Relaxed structures from a DFT study of an interstitial O2 molecule in amorphous In-Ga oxide (In:Ga = 1:2)

They can include metastable forms and reference structures, such as a clean host or a free molecule. Learned potentials proposed many of the starting structures, and made any amorphous part.

A periodic cell (Ga48In24O110, net moment 2 μB), relaxed in r2SCAN:
182
Lattice="13.0232 0 0 0 13.0232 0 0 0 13.0232" pbc="T T T"
In 12.722 0.425 0.012
O 1.611 4.656 0.005
In 10.152 5.218 0.079
O 2.34 10.47 0.073
O 0.463 7.162 0.178
Ga 9.264 8.149 0.539
O 9.602 10.008 0.52
Ga 11.329 10.62 0.478
O 2.963 1.134 0.69
O 0.511 2.243 0.7
O 9.312 3.358 0.687
O 12.009 4.374 0.738
O 8.437 6.382 0.693
Ga 2.713 12.278 0.702
Ga 7.47 3.472 1.015
In 2.199 8.432 1.088
O 9.007 12.502 1.054
In 3.527 4.812 1.192
O 11.11 1.311 1.343
O 6.729 1.8 1.35
Ga 0.455 5.657 1.266
O 6.864 9.532 1.512
In 5.082 10.657 1.516
O 0.962 12.667 1.565
In 5.856 7.59 1.706
Ga 8.157 10.906 1.707
O 6.58 12.181 1.997
Ga 1.715 1.649 2.111
Ga 11.984 2.928 2.052
O 5.197 5.615 2.07
O 2.148 6.233 2.098
O 4.161 8.775 2.091
O 11.62 11.054 2.22
O 3.513 11.726 2.265
O 9.408 8.344 2.461
O 2.732 3.457 2.655
In 10.14 12.957 2.746
O 7.685 4.113 2.767
O 1.657 9.327 2.845
Ga 6.786 0.782 2.966
O 12.838 5.22 3.014
In 0.614 11.155 3.038
O 10 5.684 3.137
O 0.246 2.24 3.18
O 6.933 6.942 3.386
O 2.748 1.011 3.519
O 10.759 2.964 3.542
Ga 6.229 5.056 3.51
Ga 8.761 7.022 3.502
O 8.958 11.056 3.475
In 10.66 9.6 3.563
O 8.468 0.914 3.739
Ga 9.298 4.031 3.727
Ga 3.923 2.37 3.79
In 1.713 5.041 3.908
O 5.296 0.908 4.044
Ga 11.588 6.158 3.998
O 11.916 7.933 3.969
Ga 3.313 9.17 3.981
Ga 3.489 12.372 4.027
O 5.205 3.632 4.11
O 4.435 10.667 4.372
O 11.334 0.033 4.461
O 12.422 10.336 4.632
O 1.789 11.792 4.558
O 4.418 7.888 4.924
In 12.257 1.994 4.96
Ga 0.238 8.597 5.179
O 3.114 5.279 5.347
O 8.681 7.256 5.336
O 0.849 6.647 5.378
O 2.043 8.967 5.395
O 8.809 4.377 5.452
O 6.285 5.399 5.467
In 6.427 7.552 5.512
O 0.564 3.876 5.576
In 8.202 11.034 5.608
In 9.053 1.256 5.73
O 3.541 2.55 5.708
O 10.101 9.959 5.662
Ga 11.377 11.613 5.696
Ga 4.625 4.41 5.795
O 11.214 5.707 5.817
O 6.69 9.632 5.928
Ga 5.066 11.005 6.069
O 3.801 12.573 6.1
O 0.778 1.319 6.212
In 5.348 1.278 6.237
O 7.322 2.166 6.244
O 6.467 12.303 6.242
In 2.927 7.199 6.28
Ga 1.847 2.768 6.437
Ga 12.951 5.418 6.421
O 10.773 2.141 6.476
Ga 9.395 5.981 6.522
O 9.643 12.393 6.505
In 1.688 12.517 6.468
Ga 7.286 3.998 6.611
O 12.779 11.681 6.877
O 12.392 8.437 6.954
Ga 10.611 8.939 7.128
O 5.453 3.623 7.26
O 4.149 6.026 7.619
O 6.553 7.583 7.684
O 9.633 7.551 7.82
O 4.878 10.115 7.764
O 8.385 4.963 7.855
O 7.85 10.947 7.939
Ga 6.692 9.428 7.988
O 0.479 5.662 8.127
O 2.32 8.366 8.052
O 5.478 0.813 8.235
Ga 11.059 1.836 8.249
O 2.162 3.235 8.157
O 10.572 10.36 8.318
Ga 6.651 12.382 8.334
O 10.957 5.253 8.593
In 0.445 7.746 8.589
Ga 9.473 11.948 8.569
Ga 12.661 12.086 8.638
O 1.296 12.915 8.673
O 11.125 0.068 8.813
In 3.932 4.215 8.818
Ga 5.415 6.677 8.807
O 8.198 0.307 8.925
O 12.373 2.947 8.948
Ga 3.59 9.347 8.89
Ga 0.896 4.111 9.292
O 11.22 6.2 9.299
O 9.785 2.594 9.414
Ga 8.57 4.547 9.705
In 8.933 7.892 9.846
O 4.568 8.025 9.795
O 7.29 9.177 9.754
O 12.809 10.644 9.801
Ga 5.108 0.913 10.004
O 5.365 5.314 10.041
O 5.701 11.95 9.959
O 7.319 3.275 10.055
O 2.365 5.024 10.052
Ga 11.047 10.203 10.136
Ga 8.169 1.629 10.236
O 4.518 2.736 10.25
O 3.009 10.457 10.246
Ga 1.725 0.609 10.278
Ga 11.266 3.44 10.429
O 7.938 6.18 10.41
O 9.623 11.303 10.472
O 0.498 7.785 10.633
O 10.839 8.457 10.557
O 3.502 0.328 10.779
O 12.83 4.57 10.907
O 1.457 2.339 10.983
O 9.96 4.601 11.061
Ga 4.425 11.334 11.14
Ga 5.812 3.847 11.18
O 6.438 1.251 11.288
In 1.17 10.501 11.39
In 1.682 6.227 11.515
Ga 7.146 9.825 11.492
Ga 4.622 8.045 11.628
O 0.989 12.605 11.626
O 9.034 0.971 11.798
O 11.644 2.253 11.85
O 5.307 9.744 11.896
In 3.298 2.255 12.019
Ga 12.143 7.93 11.967
O 8.164 8.336 12.006
Ga 9.333 12.134 12.143
Ga 7.362 6.321 12.186
Ga 0.328 3.39 12.281
O 7.563 11.431 12.273
O 3.045 7.563 12.384
O 7.009 4.432 12.528
O 12.528 9.669 12.514
O 11.225 12.13 12.46
O 4.449 3.8 12.659
O 5.757 7.06 12.671
Ga 10.116 1.935 12.902
O 4.622 12.068 12.866
In 6.521 0.134 13.015
O 10.81 7.205 13.002

A periodic cell (Ga48In24O110, net moment 2 μB), relaxed in HSE06:
182
Lattice="13.0232 0 0 0 13.0232 0 0 0 13.0232" pbc="T T T"
In 12.727 0.425 0.031
O 1.602 4.668 0.004
In 10.177 5.208 0.043
O 2.331 10.493 0.06
O 0.485 7.182 0.188
Ga 9.293 8.13 0.532
O 9.615 9.99 0.522
Ga 11.336 10.608 0.478
O 2.942 1.126 0.681
O 0.506 2.241 0.705
O 9.315 3.364 0.66
O 8.48 6.364 0.668
Ga 2.716 12.276 0.725
O 12.011 4.378 0.755
Ga 7.484 3.472 1.009
In 2.208 8.454 1.069
O 9.026 12.472 1.069
In 3.526 4.796 1.208
O 6.756 1.792 1.335
Ga 0.463 5.67 1.269
O 11.1 1.31 1.355
O 6.859 9.541 1.522
In 5.1 10.673 1.531
O 0.959 12.651 1.571
In 5.84 7.598 1.708
Ga 8.172 10.888 1.718
O 6.594 12.188 1.989
Ga 1.715 1.657 2.117
Ga 11.975 2.925 2.052
O 5.188 5.627 2.065
O 2.158 6.214 2.1
O 4.166 8.791 2.077
O 11.635 11.004 2.222
O 3.537 11.732 2.272
O 9.42 8.338 2.461
O 2.727 3.448 2.66
O 7.685 4.114 2.763
O 1.68 9.346 2.818
In 10.129 12.954 2.755
Ga 6.795 0.787 2.956
O 12.847 5.254 3.02
In 0.604 11.141 3.046
O 0.236 2.236 3.178
O 9.99 5.695 3.168
O 6.929 6.95 3.371
O 2.766 1.007 3.506
O 10.758 2.98 3.543
Ga 6.227 5.064 3.497
Ga 8.752 7.032 3.506
O 8.962 11.042 3.486
In 10.663 9.593 3.572
O 8.471 0.907 3.747
Ga 9.294 4.042 3.735
Ga 3.929 2.367 3.796
In 1.711 5.049 3.907
O 5.32 0.935 4.047
Ga 11.583 6.16 4.008
O 11.905 7.933 4
Ga 3.307 9.17 3.974
Ga 3.466 12.362 4.036
O 5.189 3.651 4.094
O 11.339 0.018 4.446
O 4.414 10.665 4.388
O 12.417 10.329 4.642
O 1.766 11.803 4.557
O 4.415 7.895 4.924
In 12.251 1.979 4.952
Ga 0.223 8.59 5.206
O 3.113 5.284 5.336
O 8.656 7.252 5.338
O 0.847 6.644 5.402
O 2.031 8.946 5.371
O 8.795 4.38 5.456
O 6.275 5.41 5.451
In 6.418 7.555 5.511
O 0.57 3.878 5.569
In 8.204 11.015 5.621
In 9.03 1.247 5.738
O 3.548 2.549 5.709
O 10.104 9.952 5.67
Ga 11.371 11.61 5.693
Ga 4.624 4.413 5.779
O 11.209 5.705 5.824
O 6.69 9.631 5.93
Ga 5.062 11.004 6.073
O 3.786 12.573 6.09
O 0.785 1.332 6.194
In 5.35 1.264 6.23
O 7.313 2.168 6.247
O 6.459 12.293 6.249
In 2.928 7.2 6.265
Ga 1.851 2.779 6.433
Ga 12.946 5.406 6.417
O 10.764 2.11 6.46
Ga 9.381 5.983 6.521
O 9.625 12.387 6.486
In 1.676 12.534 6.46
Ga 7.276 4.002 6.614
O 12.776 11.699 6.87
O 12.396 8.437 6.982
Ga 10.613 8.935 7.14
O 5.448 3.656 7.255
O 4.112 6.032 7.627
O 6.522 7.59 7.681
O 9.628 7.55 7.823
O 4.876 10.116 7.766
O 8.387 4.951 7.858
O 7.842 10.948 7.943
O 2.326 8.38 8.037
Ga 6.686 9.429 7.995
O 0.458 5.648 8.125
O 5.48 0.821 8.227
Ga 11.049 1.834 8.239
O 2.159 3.248 8.152
O 10.568 10.362 8.318
Ga 6.649 12.387 8.333
O 10.957 5.29 8.619
In 0.479 7.718 8.58
Ga 9.471 11.946 8.577
Ga 12.66 12.091 8.63
O 1.29 12.927 8.668
O 11.121 0.064 8.786
In 3.923 4.218 8.821
Ga 5.383 6.684 8.796
O 8.195 0.3 8.932
O 12.364 2.937 8.942
Ga 3.587 9.355 8.894
Ga 0.888 4.111 9.295
O 11.243 6.2 9.328
O 9.783 2.573 9.416
Ga 8.566 4.541 9.71
In 8.935 7.888 9.848
O 4.56 8.031 9.798
O 7.311 9.178 9.754
O 12.811 10.658 9.799
O 5.676 11.958 9.94
Ga 5.104 0.914 9.996
O 2.353 5.035 10.048
O 5.364 5.316 10.025
O 7.328 3.271 10.089
Ga 11.056 10.201 10.129
Ga 8.167 1.618 10.247
Ga 1.72 0.627 10.271
O 4.526 2.743 10.253
O 3.009 10.461 10.254
Ga 11.269 3.408 10.431
O 7.961 6.177 10.425
O 9.654 11.318 10.476
O 0.483 7.727 10.617
O 10.828 8.465 10.557
O 3.494 0.346 10.777
O 12.825 4.539 10.906
O 1.472 2.346 10.992
O 9.969 4.581 11.047
Ga 4.435 11.328 11.144
Ga 5.803 3.862 11.18
O 6.439 1.223 11.279
In 1.165 10.554 11.386
In 1.699 6.227 11.526
Ga 7.163 9.816 11.499
Ga 4.633 8.05 11.629
O 0.953 12.634 11.603
O 9.032 0.962 11.812
O 11.643 2.244 11.862
O 5.322 9.744 11.875
In 3.306 2.241 12.018
Ga 12.159 7.934 11.954
O 8.174 8.331 12.013
Ga 9.347 12.13 12.15
Ga 7.372 6.321 12.194
Ga 0.338 3.387 12.285
O 7.578 11.43 12.262
O 3.052 7.575 12.379
O 6.98 4.442 12.543
O 12.531 9.679 12.482
O 11.23 12.135 12.495
O 4.421 3.8 12.659
O 5.776 7.082 12.675
Ga 10.119 1.928 12.907
O 4.637 12.061 12.867
In 6.531 0.122 13.007
O 10.836 7.193 12.984

A periodic cell (Ga48In24O110, charge -1, net moment 1 μB), relaxed in r2SCAN:
182
Lattice="13.0232 0 0 0 13.0232 0 0 0 13.0232" pbc="T T T"
O 2.391 10.424 0.044
O 0.461 7.11 0.163
In 10.145 5.222 0.409
Ga 9.253 8.153 0.541
Ga 11.325 10.608 0.489
O 9.603 9.993 0.551
O 3.017 1.092 0.7
O 0.567 2.215 0.689
Ga 2.689 12.245 0.659
O 12.045 4.336 0.81
O 8.38 6.413 0.769
O 9.314 3.319 1.04
O 8.99 12.502 1.03
Ga 7.454 3.424 1.055
In 2.208 8.411 1.067
O 11.096 1.35 1.208
In 3.522 4.793 1.168
O 6.663 1.772 1.346
Ga 0.47 5.607 1.259
O 6.867 9.527 1.482
In 5.074 10.642 1.525
O 0.947 12.651 1.529
In 5.879 7.577 1.639
Ga 8.165 10.902 1.692
Ga 11.992 2.847 2.025
O 5.167 5.631 2.049
O 6.574 12.16 2.002
Ga 1.712 1.593 2.086
O 2.148 6.218 2.084
O 4.172 8.751 2.072
O 11.59 11.099 2.226
O 3.491 11.711 2.244
O 9.418 8.329 2.471
O 2.72 3.453 2.646
In 10.146 0.025 2.67
O 7.604 4.119 2.791
O 1.662 9.318 2.823
Ga 6.766 0.768 2.959
O 12.847 5.278 3.041
O 9.995 5.657 3.049
In 0.603 11.145 3.011
O 0.251 2.197 3.173
O 6.901 6.961 3.37
O 2.739 0.996 3.512
O 10.773 2.928 3.539
Ga 6.172 5.077 3.502
Ga 8.732 6.991 3.463
O 8.938 11.065 3.467
Ga 9.277 3.973 3.632
In 10.634 9.623 3.566
O 8.459 0.941 3.701
Ga 3.896 2.371 3.78
In 1.703 5.04 3.901
O 5.279 0.911 4.037
Ga 11.553 6.17 3.981
O 11.881 7.947 4.005
Ga 3.294 9.163 3.971
Ga 3.476 12.358 4.009
O 5.159 3.647 4.112
O 11.281 0.066 4.448
O 4.426 10.658 4.36
O 1.77 11.79 4.538
O 12.409 10.354 4.625
O 4.388 7.892 4.933
In 12.25 2.01 4.955
Ga 0.211 8.609 5.211
O 3.079 5.292 5.345
O 8.667 7.245 5.292
O 8.799 4.364 5.356
O 6.245 5.416 5.442
O 0.827 6.668 5.446
O 2.022 8.986 5.391
In 6.412 7.572 5.483
O 0.537 3.885 5.578
In 8.189 11.058 5.581
In 9.073 1.288 5.687
O 3.506 2.543 5.693
O 10.09 9.989 5.668
Ga 11.364 11.639 5.678
Ga 4.586 4.425 5.8
O 11.175 5.697 5.787
O 6.693 9.64 5.915
Ga 5.06 10.991 6.064
O 3.787 12.557 6.089
O 0.763 1.321 6.215
In 5.334 1.293 6.221
O 7.315 2.161 6.192
O 6.449 12.307 6.218
In 2.889 7.21 6.288
Ga 1.826 2.775 6.431
Ga 12.893 5.417 6.425
In 1.68 12.519 6.45
O 10.77 2.185 6.469
Ga 7.263 4.002 6.492
Ga 9.381 5.994 6.489
O 9.626 12.423 6.492
O 12.762 11.714 6.874
O 12.384 8.492 6.981
Ga 10.598 8.977 7.143
O 5.436 3.597 7.221
O 4.152 6.003 7.583
O 6.549 7.584 7.645
O 8.292 5 7.73
O 9.663 7.543 7.787
O 4.879 10.085 7.756
O 7.84 10.969 7.925
Ga 6.725 9.418 7.993
O 2.162 3.296 8.127
O 2.271 8.327 8.073
O 5.448 0.802 8.212
Ga 11.073 1.914 8.244
O 0.271 5.662 8.168
O 10.558 10.399 8.332
Ga 6.653 12.399 8.303
Ga 9.463 12.01 8.527
In 0.364 7.718 8.627
Ga 12.657 12.155 8.631
O 1.312 12.939 8.676
O 11.117 0.137 8.778
In 3.948 4.21 8.823
Ga 5.418 6.67 8.757
O 8.185 0.374 8.875
O 12.424 2.947 8.95
Ga 3.57 9.319 8.87
Ga 0.888 4.164 9.251
O 10.575 5.142 9.306
O 9.784 2.706 9.381
Ga 8.639 4.489 9.51
O 7.407 9.111 9.72
O 10.903 6.338 9.751
O 4.574 8.005 9.757
In 9.072 7.798 9.886
O 12.778 10.759 9.851
O 5.734 11.943 9.938
Ga 5.146 0.906 9.992
O 7.343 3.291 10.008
O 2.361 5.117 9.97
O 5.422 5.323 10.013
Ga 8.189 1.655 10.232
O 4.562 2.737 10.237
Ga 11.008 10.35 10.167
O 3.016 10.444 10.225
Ga 1.771 0.58 10.299
Ga 11.341 3.542 10.428
O 9.579 11.454 10.427
O 8.17 6.028 10.496
O 0.511 7.88 10.666
O 10.835 8.653 10.72
O 3.555 0.307 10.774
O 12.909 4.587 10.928
O 1.576 2.328 10.97
Ga 4.459 11.295 11.112
Ga 5.868 3.847 11.159
O 6.466 1.248 11.288
Ga 7.211 9.808 11.444
In 1.171 10.458 11.391
In 1.657 6.227 11.505
Ga 4.652 8.005 11.592
O 11.844 2.156 11.746
O 10.016 4.021 11.671
O 1.085 12.583 11.686
O 9.1 1.092 11.787
O 5.361 9.704 11.816
In 3.388 2.205 12.04
Ga 12.137 7.963 12.015
O 8.183 8.295 11.995
Ga 9.348 12.256 12.132
Ga 0.425 3.312 12.225
Ga 7.422 6.25 12.184
O 7.599 11.428 12.242
O 3.074 7.53 12.37
O 11.232 12.054 12.393
O 7.053 4.373 12.546
O 4.486 3.802 12.64
O 5.795 7.005 12.611
Ga 10.162 2.315 12.703
O 12.628 9.641 12.683
O 4.647 12.017 12.845
In 6.52 0.1 13.009
In 12.675 0.435 12.967
O 1.646 4.632 13.008
O 10.789 7.181 13.019

A periodic cell (Ga48In24O110, charge -1, net moment 1 μB), relaxed in HSE06:
182
Lattice="13.0232 0 0 0 13.0232 0 0 0 13.0232" pbc="T T T"
O 2.374 10.454 0.038
O 0.486 7.136 0.174
In 10.168 5.214 0.372
Ga 9.282 8.138 0.532
O 9.614 9.978 0.55
Ga 11.333 10.597 0.485
O 3 1.085 0.691
O 0.565 2.221 0.699
O 8.424 6.395 0.744
Ga 2.696 12.245 0.691
O 12.049 4.349 0.833
O 9.321 3.33 1.03
In 2.219 8.433 1.049
O 9.009 12.474 1.045
Ga 7.468 3.425 1.051
O 11.093 1.355 1.225
In 3.52 4.777 1.184
O 6.692 1.763 1.332
Ga 0.479 5.627 1.262
O 6.865 9.533 1.489
In 5.095 10.656 1.538
O 0.948 12.644 1.541
In 5.863 7.584 1.642
Ga 8.182 10.884 1.706
Ga 11.985 2.854 2.033
O 5.161 5.638 2.042
O 6.589 12.166 1.995
Ga 1.708 1.594 2.095
O 2.16 6.2 2.089
O 4.18 8.768 2.056
O 11.612 11.041 2.226
O 3.521 11.716 2.255
O 9.429 8.326 2.469
In 10.138 0.031 2.676
O 2.717 3.446 2.653
O 7.605 4.118 2.788
O 1.686 9.338 2.798
Ga 6.775 0.772 2.951
O 12.858 5.313 3.049
In 0.595 11.132 3.021
O 9.988 5.67 3.078
O 0.242 2.196 3.176
O 6.898 6.967 3.355
O 2.759 0.992 3.5
O 10.772 2.945 3.546
Ga 6.171 5.083 3.49
Ga 8.726 7.003 3.465
O 8.94 11.047 3.479
Ga 9.277 3.99 3.641
In 10.638 9.616 3.573
O 8.463 0.932 3.71
Ga 3.902 2.369 3.787
In 1.703 5.038 3.898
O 5.304 0.94 4.043
Ga 11.55 6.174 3.991
O 11.872 7.948 4.033
Ga 3.291 9.164 3.967
Ga 3.457 12.349 4.021
O 5.142 3.667 4.1
O 11.286 0.052 4.431
O 4.408 10.657 4.38
O 1.751 11.801 4.538
O 12.405 10.348 4.636
In 12.242 1.997 4.949
O 4.387 7.898 4.932
Ga 0.199 8.603 5.235
O 3.074 5.297 5.334
O 8.643 7.242 5.292
O 8.787 4.37 5.361
O 6.237 5.425 5.429
O 2.011 8.966 5.368
O 0.824 6.67 5.477
In 6.405 7.574 5.483
O 0.539 3.889 5.574
In 8.19 11.042 5.592
In 9.051 1.279 5.696
O 3.509 2.543 5.694
O 10.093 9.985 5.674
Ga 11.358 11.636 5.674
Ga 4.582 4.431 5.786
O 11.169 5.697 5.793
O 6.694 9.639 5.92
Ga 5.057 10.994 6.073
O 3.773 12.561 6.083
O 0.768 1.335 6.197
In 5.336 1.288 6.218
O 7.309 2.165 6.195
O 6.443 12.298 6.227
In 2.889 7.21 6.273
Ga 1.827 2.787 6.428
Ga 12.886 5.409 6.424
In 1.668 12.537 6.442
O 10.759 2.155 6.457
Ga 7.251 4.008 6.489
Ga 9.37 5.997 6.487
O 9.608 12.418 6.475
O 12.758 11.736 6.866
O 12.386 8.495 7.006
Ga 10.599 8.972 7.148
O 5.429 3.62 7.212
O 4.123 6.005 7.587
O 6.519 7.591 7.643
O 8.288 4.993 7.729
O 9.657 7.542 7.783
O 4.877 10.088 7.761
O 7.833 10.971 7.932
Ga 6.721 9.419 7.999
O 2.154 3.308 8.124
O 2.281 8.338 8.059
O 5.457 0.814 8.207
Ga 11.059 1.913 8.238
O 0.25 5.651 8.168
O 10.555 10.401 8.324
Ga 6.653 12.405 8.304
Ga 9.463 12.006 8.537
In 0.397 7.695 8.612
Ga 12.655 12.159 8.625
Ga 5.39 6.673 8.749
O 1.305 12.95 8.671
O 11.113 0.135 8.756
In 3.936 4.212 8.825
O 8.186 0.364 8.889
O 12.415 2.935 8.947
Ga 3.568 9.325 8.876
Ga 0.877 4.169 9.254
O 10.564 5.127 9.325
O 9.777 2.696 9.382
Ga 8.627 4.481 9.505
O 7.427 9.11 9.718
O 10.886 6.296 9.772
O 4.566 8.007 9.761
O 12.782 10.762 9.84
In 9.07 7.784 9.876
O 5.708 11.955 9.921
Ga 5.14 0.906 9.987
O 7.349 3.286 10.035
O 2.35 5.122 9.97
O 5.413 5.321 9.999
Ga 11.018 10.328 10.148
Ga 8.185 1.646 10.246
O 4.566 2.742 10.239
O 3.018 10.446 10.236
Ga 1.765 0.601 10.289
Ga 11.344 3.516 10.431
O 9.621 11.459 10.434
O 8.174 6.022 10.498
O 0.495 7.808 10.644
O 10.832 8.635 10.69
O 3.546 0.323 10.773
O 12.904 4.562 10.927
O 1.587 2.336 10.981
Ga 4.469 11.291 11.116
Ga 5.858 3.858 11.159
O 6.464 1.226 11.283
Ga 7.232 9.799 11.448
In 1.165 10.521 11.389
In 1.675 6.226 11.514
Ga 4.663 8.012 11.593
O 10.025 4.002 11.672
O 1.043 12.617 11.657
O 9.099 1.085 11.799
O 11.847 2.15 11.764
O 5.38 9.705 11.794
In 3.392 2.193 12.04
Ga 12.151 7.958 11.989
O 8.198 8.289 11.996
Ga 9.366 12.252 12.138
Ga 0.433 3.312 12.231
Ga 7.43 6.249 12.188
O 7.617 11.431 12.224
O 3.081 7.547 12.364
O 11.239 12.07 12.436
O 4.461 3.796 12.643
O 7.028 4.381 12.556
O 5.814 7.027 12.617
O 12.617 9.653 12.621
Ga 10.166 2.307 12.71
O 4.665 12.009 12.848
In 6.533 0.088 13.002
In 12.679 0.446 12.987
O 1.639 4.646 13.007
O 10.817 7.174 13.004

A periodic cell (Ga48In24O110, charge -2), relaxed in r2SCAN:
182
Lattice="13.0232 0 0 0 13.0232 0 0 0 13.0232" pbc="T T T"
O 2.351 10.423 0.048
O 0.456 7.132 0.155
In 10.126 5.239 0.453
Ga 11.319 10.619 0.473
Ga 9.23 8.162 0.561
O 9.603 9.992 0.606
O 3.014 1.091 0.68
O 0.577 2.241 0.658
O 8.349 6.436 0.743
Ga 2.686 12.241 0.669
O 12.04 4.345 0.763
O 9.298 3.304 1.024
Ga 7.435 3.403 1.021
O 9.002 12.525 1.036
In 2.228 8.392 1.086
O 11.112 1.368 1.164
In 3.516 4.8 1.178
Ga 0.483 5.608 1.226
O 6.638 1.766 1.353
O 6.891 9.531 1.481
In 5.087 10.631 1.515
O 0.944 12.663 1.516
In 5.925 7.581 1.654
Ga 8.177 10.929 1.702
Ga 12.036 2.848 1.981
O 6.575 12.158 1.998
Ga 1.709 1.584 2.061
O 5.154 5.657 2.059
O 2.143 6.23 2.081
O 4.198 8.742 2.078
O 11.633 11.037 2.205
O 3.505 11.699 2.24
O 9.403 8.28 2.514
O 2.72 3.462 2.646
In 10.135 0.111 2.668
O 7.59 4.159 2.717
O 1.684 9.33 2.818
Ga 6.749 0.758 2.968
O 12.846 5.247 2.979
O 9.969 5.589 2.998
In 0.593 11.149 3.022
O 0.288 2.23 3.157
O 6.916 6.96 3.402
O 2.734 0.975 3.485
O 10.799 2.864 3.46
Ga 9.267 3.863 3.529
Ga 6.165 5.061 3.484
Ga 8.75 6.933 3.529
In 10.63 9.629 3.548
O 8.948 11.087 3.462
O 8.432 0.966 3.714
Ga 3.88 2.352 3.756
In 1.653 5.041 3.931
Ga 11.553 6.16 3.89
O 11.897 7.941 3.91
O 5.254 0.864 4.042
Ga 3.305 9.144 3.982
Ga 3.487 12.348 4.004
O 5.181 3.592 4.074
O 11.386 0.038 4.349
O 4.433 10.644 4.364
O 1.784 11.769 4.537
O 12.398 10.335 4.636
In 12.265 2.002 4.927
O 4.403 7.901 4.981
Ga 0.192 8.569 5.172
O 8.754 3.742 5.266
O 3.107 5.306 5.295
O 6.259 5.348 5.413
O 0.781 6.638 5.445
O 8.672 7.01 5.367
O 2.004 8.946 5.368
In 6.431 7.514 5.524
O 0.503 3.907 5.608
O 11.147 5.666 5.61
In 8.191 11.126 5.584
Ga 11.338 11.687 5.646
In 9.029 1.519 5.692
O 3.48 2.544 5.662
Ga 4.568 4.37 5.749
O 10.066 10.007 5.656
O 6.752 9.609 5.923
Ga 5.062 10.958 6.066
O 3.769 12.539 6.092
In 5.262 1.232 6.249
O 0.787 1.322 6.18
O 6.419 12.271 6.234
In 2.86 7.188 6.295
O 7.205 2.038 6.431
Ga 1.803 2.798 6.428
In 1.662 12.514 6.443
O 9.626 12.507 6.437
O 10.86 2.106 6.483
Ga 7.227 3.923 6.461
Ga 12.761 5.426 6.487
Ga 9.54 6.066 6.763
O 12.736 11.742 6.851
O 12.344 8.463 6.957
O 5.362 3.602 7.219
Ga 10.599 9.059 7.151
O 4.114 6.034 7.608
O 8.161 5.013 7.652
O 6.536 7.578 7.668
O 9.563 7.724 7.841
O 4.91 10.097 7.766
O 10.822 5.201 7.898
O 7.875 10.987 7.928
O 2.279 8.406 8.049
Ga 6.767 9.418 7.963
O 2.162 3.273 8.129
O 0.488 5.738 8.128
O 5.376 0.728 8.243
Ga 11.102 1.956 8.275
O 10.622 10.492 8.312
Ga 6.65 12.386 8.33
Ga 9.487 12.05 8.531
In 0.387 7.782 8.607
Ga 12.623 12.131 8.62
O 1.285 12.924 8.665
O 11.123 0.165 8.824
In 3.95 4.206 8.801
Ga 5.396 6.674 8.772
O 8.174 0.346 8.934
Ga 3.594 9.338 8.872
O 12.404 3.06 8.968
Ga 0.912 4.201 9.238
O 10.435 5.321 9.312
O 9.757 2.711 9.358
Ga 8.621 4.513 9.409
O 7.367 9.134 9.718
O 4.557 8.011 9.778
O 12.792 10.702 9.81
In 9.015 7.798 9.9
Ga 5.141 0.906 10.022
O 7.34 3.312 9.984
O 2.407 5.049 10.025
O 5.408 5.324 10.021
O 5.766 11.932 9.995
Ga 8.217 1.696 10.214
O 4.547 2.734 10.235
Ga 11.024 10.261 10.15
O 3.025 10.453 10.231
Ga 1.759 0.587 10.276
Ga 11.27 3.809 10.335
O 8.121 6.039 10.472
O 10.919 8.471 10.499
O 9.607 11.374 10.457
O 0.546 7.862 10.651
O 3.538 0.308 10.78
O 12.907 4.698 10.916
O 1.542 2.333 10.951
Ga 5.86 3.83 11.138
Ga 4.453 11.301 11.126
O 6.458 1.291 11.306
Ga 7.213 9.851 11.431
In 1.164 10.462 11.374
In 1.68 6.227 11.492
Ga 4.662 8.018 11.608
O 1.05 12.583 11.644
O 11.841 2.22 11.698
O 10.003 4.089 11.683
O 9.111 1.113 11.771
O 5.365 9.716 11.849
In 3.34 2.243 12.029
Ga 12.137 7.917 11.974
O 8.227 8.358 11.97
Ga 9.359 12.281 12.123
Ga 0.358 3.344 12.18
Ga 7.403 6.215 12.167
O 7.61 11.458 12.25
O 3.088 7.525 12.384
O 11.228 12.085 12.409
O 7.037 4.36 12.526
O 12.522 9.651 12.53
Ga 10.19 2.363 12.646
O 5.817 7.027 12.617
O 4.479 3.802 12.651
In 12.674 0.473 12.925
O 4.637 12.019 12.855
In 6.508 0.111 13.005
O 1.64 4.635 12.991
O 10.766 7.198 12.998
